Relaxed structures from a DFT study of Si2H6 adsorbed on Si-terminated TiSi(210) (axes b < c < a)

They can include metastable forms and reference structures, such as a clean host or a free molecule. Learned potentials proposed many of the starting structures, and made any amorphous part.

A slab (H6Si34Ti32), relaxed in rev-vdW-DF2 with the first 36 atoms held:
72
Lattice="10.9641 0 0 -4.5495 8.8918 0 0 0 25" pbc="T T F"
Si -0.157 1.901 6
Si 4.657 3.206 6
Si -2.432 6.347 6
Si 2.382 7.652 6
Ti 2.087 3.151 6.142
Ti 6.984 4.295 6.142
Ti -0.188 7.597 6.142
Ti 4.709 8.741 6.142
Ti 1.447 0.019 6.636
Ti 6.344 1.162 6.636
Ti -0.828 4.465 6.636
Ti 4.069 5.608 6.636
Si 3.774 1.107 6.778
Si 8.588 2.413 6.778
Si 1.499 5.553 6.778
Si 6.313 6.859 6.778
Si 8.401 0.67 8.426
Si 2.251 1.975 8.426
Si 6.126 5.116 8.426
Si -0.024 6.421 8.426
Ti -0.319 1.92 8.568
Ti 4.578 3.064 8.568
Ti -2.594 6.366 8.568
Ti 2.303 7.51 8.568
Ti 7.73 3.234 9.062
Ti 1.663 4.377 9.062
Ti 5.455 7.68 9.062
Ti -0.612 8.823 9.062
Si 6.182 1.181 9.204
Si -0.907 4.322 9.204
Si 3.907 5.627 9.204
Si -3.182 8.768 9.204
Si -0.155 0.744 10.852
Si 3.72 3.885 10.852
Si -2.43 5.19 10.852
Si 1.445 8.331 10.852
Ti 8.233 0.692 11.029
Ti 2.186 1.82 11.038
Ti 5.952 5.133 11.041
Ti -0.105 6.271 11.036
Ti 5.322 1.993 11.503
Ti -0.749 3.15 11.488
Ti 3.042 6.455 11.496
Ti -3.016 7.586 11.511
Si 7.622 3.132 11.624
Si 1.524 4.359 11.646
Si 5.353 7.574 11.622
Si -0.754 8.785 11.652
Ti 1.333 8.327 13.347
Ti -0.205 0.614 13.352
Si 1.285 2.702 13.427
Ti 3.591 3.873 13.419
Ti -2.477 5.066 13.353
Si 6.196 3.897 13.528
Si -0.955 7.155 13.54
Si 3.919 8.356 13.511
Ti 7.887 1.888 13.759
Ti 5.612 6.351 13.773
Ti 2.948 0.86 13.854
Ti 0.67 5.243 13.861
Si 5.32 1.77 14.145
Si 2.966 6.299 14.139
Si -0.934 3.148 14.152
Si -3.197 7.613 14.197
H 3.759 4.158 15.233
H 2.595 1.185 15.697
Si 3.088 2.743 15.763
H 0.746 5.093 15.85
Si 1.28 3.944 16.738
H 4.069 2.583 16.892
H 0.067 3.224 17.227
H 1.829 4.771 17.864

A slab (H6Si34Ti32), relaxed in rev-vdW-DF2 with the first 36 atoms held:
72
Lattice="10.9641 0 0 -4.5495 8.8918 0 0 0 25" pbc="T T F"
Si -0.157 1.901 6
Si 4.657 3.206 6
Si -2.432 6.347 6
Si 2.382 7.652 6
Ti 2.087 3.151 6.142
Ti 6.984 4.295 6.142
Ti -0.188 7.597 6.142
Ti 4.709 8.741 6.142
Ti 1.447 0.019 6.636
Ti 6.344 1.162 6.636
Ti -0.828 4.465 6.636
Ti 4.069 5.608 6.636
Si 3.774 1.107 6.778
Si 8.588 2.413 6.778
Si 1.499 5.553 6.778
Si 6.313 6.859 6.778
Si 8.401 0.67 8.426
Si 2.251 1.975 8.426
Si 6.126 5.116 8.426
Si -0.024 6.421 8.426
Ti -0.319 1.92 8.568
Ti 4.578 3.064 8.568
Ti -2.594 6.366 8.568
Ti 2.303 7.51 8.568
Ti 7.73 3.234 9.062
Ti 1.663 4.377 9.062
Ti 5.455 7.68 9.062
Ti -0.612 8.823 9.062
Si 6.182 1.181 9.204
Si -0.907 4.322 9.204
Si 3.907 5.627 9.204
Si -3.182 8.768 9.204
Si -0.155 0.744 10.852
Si 3.72 3.885 10.852
Si -2.43 5.19 10.852
Si 1.445 8.331 10.852
Ti 8.223 0.696 11.034
Ti 2.172 1.823 11.038
Ti 5.956 5.129 11.022
Ti -0.099 6.27 11.037
Ti 5.327 2.012 11.514
Ti -0.752 3.142 11.51
Ti 3.054 6.442 11.473
Ti -3.013 7.591 11.511
Si 7.618 3.147 11.649
Si 1.516 4.343 11.621
Si 5.368 7.559 11.629
Si -0.745 8.803 11.634
Ti -0.221 0.633 13.345
Ti 3.583 3.906 13.34
Ti -2.485 5.1 13.361
Ti 1.322 8.391 13.45
Si 3.907 8.354 13.394
Si 1.292 2.726 13.523
Si 6.179 3.958 13.541
Si -0.971 7.184 13.517
Ti 2.932 0.836 13.779
Ti 7.861 1.875 13.829
Ti 0.637 5.257 13.759
Ti 5.548 6.412 13.895
Si 2.942 6.242 14.082
Si 5.19 1.9 14.178
Si -0.945 3.192 14.189
Si -3.199 7.645 14.189
H 1.311 8.108 15.301
H 8.04 1.527 15.654
Si 7.085 0.201 15.764
H 5.388 6.884 15.821
Si 4.214 7.569 16.598
H 6.383 0.671 17.012
H 3.639 6.443 17.4
H 5.084 8.382 17.519

A slab (H6Si34Ti32), relaxed in rev-vdW-DF2 with the first 36 atoms held:
72
Lattice="10.9641 0 0 -4.5495 8.8918 0 0 0 25" pbc="T T F"
Si -0.157 1.901 6
Si 4.657 3.206 6
Si -2.432 6.347 6
Si 2.382 7.652 6
Ti 2.087 3.151 6.142
Ti 6.984 4.295 6.142
Ti -0.188 7.597 6.142
Ti 4.709 8.741 6.142
Ti 1.447 0.019 6.636
Ti 6.344 1.162 6.636
Ti -0.828 4.465 6.636
Ti 4.069 5.608 6.636
Si 3.774 1.107 6.778
Si 8.588 2.413 6.778
Si 1.499 5.553 6.778
Si 6.313 6.859 6.778
Si 8.401 0.67 8.426
Si 2.251 1.975 8.426
Si 6.126 5.116 8.426
Si -0.024 6.421 8.426
Ti -0.319 1.92 8.568
Ti 4.578 3.064 8.568
Ti -2.594 6.366 8.568
Ti 2.303 7.51 8.568
Ti 7.73 3.234 9.062
Ti 1.663 4.377 9.062
Ti 5.455 7.68 9.062
Ti -0.612 8.823 9.062
Si 6.182 1.181 9.204
Si -0.907 4.322 9.204
Si 3.907 5.627 9.204
Si -3.182 8.768 9.204
Si -0.155 0.744 10.852
Si 3.72 3.885 10.852
Si -2.43 5.19 10.852
Si 1.445 8.331 10.852
Ti 8.224 0.696 11.036
Ti 2.169 1.828 11.025
Ti 5.954 5.147 11.027
Ti -0.092 6.26 11.033
Ti 5.314 2.01 11.508
Ti -0.743 3.138 11.508
Ti 3.043 6.437 11.503
Ti -3.026 7.592 11.494
Si 7.622 3.136 11.618
Si 5.338 7.583 11.62
Si -0.758 8.802 11.636
Si 1.519 4.336 11.653
Ti -0.205 0.61 13.351
Ti 3.605 3.897 13.353
Ti -2.479 5.056 13.353
Si -0.976 7.115 13.434
Ti 1.282 8.379 13.437
Si 1.324 2.696 13.538
Si 6.195 3.954 13.498
Si 3.905 8.356 13.508
Ti 7.861 1.911 13.766
Ti 5.583 6.361 13.769
Ti 2.993 0.783 13.859
Ti 0.651 5.248 13.852
Si 2.986 6.251 14.147
Si 5.247 1.922 14.162
Si -0.931 3.141 14.177
Si -3.204 7.595 14.154
H 1.569 8.228 15.255
H 3.073 0.275 15.686
H 0.424 5.311 15.811
Si 0.053 8.607 15.775
Si -0.275 6.418 16.64
H 5.061 0.569 16.924
H -1.659 5.909 16.873
H 0.509 6.248 17.908

A slab (H6Si34Ti32), relaxed in rev-vdW-DF2 with the first 36 atoms held:
72
Lattice="10.9641 0 0 -4.5495 8.8918 0 0 0 25" pbc="T T F"
Si -0.157 1.901 6
Si 4.657 3.206 6
Si -2.432 6.347 6
Si 2.382 7.652 6
Ti 2.087 3.151 6.142
Ti 6.984 4.295 6.142
Ti -0.188 7.597 6.142
Ti 4.709 8.741 6.142
Ti 1.447 0.019 6.636
Ti 6.344 1.162 6.636
Ti -0.828 4.465 6.636
Ti 4.069 5.608 6.636
Si 3.774 1.107 6.778
Si 8.588 2.413 6.778
Si 1.499 5.553 6.778
Si 6.313 6.859 6.778
Si 8.401 0.67 8.426
Si 2.251 1.975 8.426
Si 6.126 5.116 8.426
Si -0.024 6.421 8.426
Ti -0.319 1.92 8.568
Ti 4.578 3.064 8.568
Ti -2.594 6.366 8.568
Ti 2.303 7.51 8.568
Ti 7.73 3.234 9.062
Ti 1.663 4.377 9.062
Ti 5.455 7.68 9.062
Ti -0.612 8.823 9.062
Si 6.182 1.181 9.204
Si -0.907 4.322 9.204
Si 3.907 5.627 9.204
Si -3.182 8.768 9.204
Si -0.155 0.744 10.852
Si 3.72 3.885 10.852
Si -2.43 5.19 10.852
Si 1.445 8.331 10.852
Ti 8.22 0.687 11.047
Ti 2.168 1.826 11.033
Ti 5.958 5.142 11.034
Ti -0.098 6.27 11.041
Ti 5.33 2.014 11.454
Ti -0.746 3.14 11.513
Ti 3.048 6.447 11.501
Ti -3.017 7.596 11.515
Si 1.519 4.345 11.628
Si 5.349 7.581 11.623
Si 7.631 3.134 11.651
Si -0.752 8.805 11.65
Ti 3.59 3.934 13.339
Ti -0.204 0.624 13.36
Ti -2.475 5.09 13.359
Ti 1.331 8.366 13.402
Si 1.307 2.722 13.528
Si 6.198 3.952 13.515
Si -0.971 7.17 13.5
Si 3.93 8.351 13.522
Ti 0.669 5.265 13.777
Ti 5.599 6.36 13.774
Ti 2.937 0.819 13.866
Ti 7.825 1.881 13.862
Si 5.169 1.904 13.997
Si -0.938 3.18 14.195
Si 2.995 6.261 14.161
Si -3.201 7.614 14.202
H 1.114 8.088 15.215
Si 6.492 0.502 15.791
H 7.546 1.761 15.75
H 3.234 0.663 15.889
Si 4.419 1.158 16.773
H 2.737 8.604 16.799
H 4.154 2.59 17.1
H 4.126 0.342 18.003

A slab (H6Si34Ti32), relaxed in rev-vdW-DF2 with the first 36 atoms held:
72
Lattice="10.9641 0 0 -4.5495 8.8918 0 0 0 25" pbc="T T F"
Si -0.157 1.901 6
Si 4.657 3.206 6
Si -2.432 6.347 6
Si 2.382 7.652 6
Ti 2.087 3.151 6.142
Ti 6.984 4.295 6.142
Ti -0.188 7.597 6.142
Ti 4.709 8.741 6.142
Ti 1.447 0.019 6.636
Ti 6.344 1.162 6.636
Ti -0.828 4.465 6.636
Ti 4.069 5.608 6.636
Si 3.774 1.107 6.778
Si 8.588 2.413 6.778
Si 1.499 5.553 6.778
Si 6.313 6.859 6.778
Si 8.401 0.67 8.426
Si 2.251 1.975 8.426
Si 6.126 5.116 8.426
Si -0.024 6.421 8.426
Ti -0.319 1.92 8.568
Ti 4.578 3.064 8.568
Ti -2.594 6.366 8.568
Ti 2.303 7.51 8.568
Ti 7.73 3.234 9.062
Ti 1.663 4.377 9.062
Ti 5.455 7.68 9.062
Ti -0.612 8.823 9.062
Si 6.182 1.181 9.204
Si -0.907 4.322 9.204
Si 3.907 5.627 9.204
Si -3.182 8.768 9.204
Si -0.155 0.744 10.852
Si 3.72 3.885 10.852
Si -2.43 5.19 10.852
Si 1.445 8.331 10.852
Ti 8.23 0.7 11.037
Ti 2.171 1.814 11.032
Ti 5.957 5.136 11.024
Ti -0.092 6.262 11.03
Ti 5.316 2.003 11.516
Ti -0.75 3.142 11.498
Ti 3.044 6.439 11.515
Ti -3.009 7.583 11.473
Si 7.613 3.142 11.627
Si 1.52 4.331 11.626
Si 5.345 7.573 11.643
Si -0.754 8.799 11.653
Ti -2.476 5.07 13.343
Ti -0.243 0.587 13.408
Ti 3.586 3.92 13.359
Ti 1.323 8.368 13.362
Si 1.321 2.693 13.508
Si 6.172 3.936 13.536
Si -0.892 7.131 13.493
Si 3.864 8.369 13.502
Ti 7.849 1.913 13.766
Ti 0.693 5.233 13.786
Ti 2.941 0.779 13.89
Ti 5.617 6.402 13.855
Si -3.122 7.551 14.029
Si -0.933 3.195 14.14
Si 5.238 1.844 14.199
Si 2.961 6.29 14.203
H -0.31 0.954 15.203
H 5.704 6.704 15.751
Si 6.02 8.304 15.792
H 2.6 0.784 15.885
H 4.902 8.629 16.75
Si -2.812 8.713 16.764
H -1.918 7.562 17.091
H 1.647 0.696 17.985

A slab (H6Si34Ti32), relaxed in rev-vdW-DF2 with the first 36 atoms held:
72
Lattice="10.9641 0 0 -4.5495 8.8918 0 0 0 25" pbc="T T F"
Si -0.157 1.901 6
Si 4.657 3.206 6
Si -2.432 6.347 6
Si 2.382 7.652 6
Ti 2.087 3.151 6.142
Ti 6.984 4.295 6.142
Ti -0.188 7.597 6.142
Ti 4.709 8.741 6.142
Ti 1.447 0.019 6.636
Ti 6.344 1.162 6.636
Ti -0.828 4.465 6.636
Ti 4.069 5.608 6.636
Si 3.774 1.107 6.778
Si 8.588 2.413 6.778
Si 1.499 5.553 6.778
Si 6.313 6.859 6.778
Si 8.401 0.67 8.426
Si 2.251 1.975 8.426
Si 6.126 5.116 8.426
Si -0.024 6.421 8.426
Ti -0.319 1.92 8.568
Ti 4.578 3.064 8.568
Ti -2.594 6.366 8.568
Ti 2.303 7.51 8.568
Ti 7.73 3.234 9.062
Ti 1.663 4.377 9.062
Ti 5.455 7.68 9.062
Ti -0.612 8.823 9.062
Si 6.182 1.181 9.204
Si -0.907 4.322 9.204
Si 3.907 5.627 9.204
Si -3.182 8.768 9.204
Si -0.155 0.744 10.852
Si 3.72 3.885 10.852
Si -2.43 5.19 10.852
Si 1.445 8.331 10.852
Ti 8.233 0.689 11.029
Ti 2.18 1.821 11.029
Ti 5.947 5.129 11.04
Ti -0.104 6.27 11.04
Ti 5.324 1.993 11.496
Ti -0.749 3.15 11.492
Ti 3.052 6.456 11.492
Ti -3.018 7.59 11.503
Si 7.626 3.127 11.616
Si 1.531 4.359 11.628
Si 5.351 7.579 11.632
Si -0.759 8.792 11.639
Ti 1.323 8.346 13.345
Ti -0.212 0.637 13.352
Si 1.286 2.721 13.429
Ti -2.477 5.071 13.35
Ti 3.604 3.892 13.496
Si 6.214 3.89 13.49
Si -0.973 7.177 13.528
Si 3.915 8.362 13.522
Ti 2.949 0.861 13.833
Ti 7.894 1.899 13.766
Ti 0.642 5.268 13.774
Ti 5.596 6.336 13.805
Si 5.322 1.781 14.144
Si 2.9 6.311 14.121
Si -0.918 3.175 14.185
Si -3.209 7.627 14.182
H 2.555 1.158 15.654
H 5.534 6.164 15.665
Si 2.989 2.703 15.824
Si 4.618 4.845 15.831
H 1.722 3.185 16.48
H 5.68 4.032 16.522
H 3.731 5.388 16.919
H 3.947 2.463 16.959
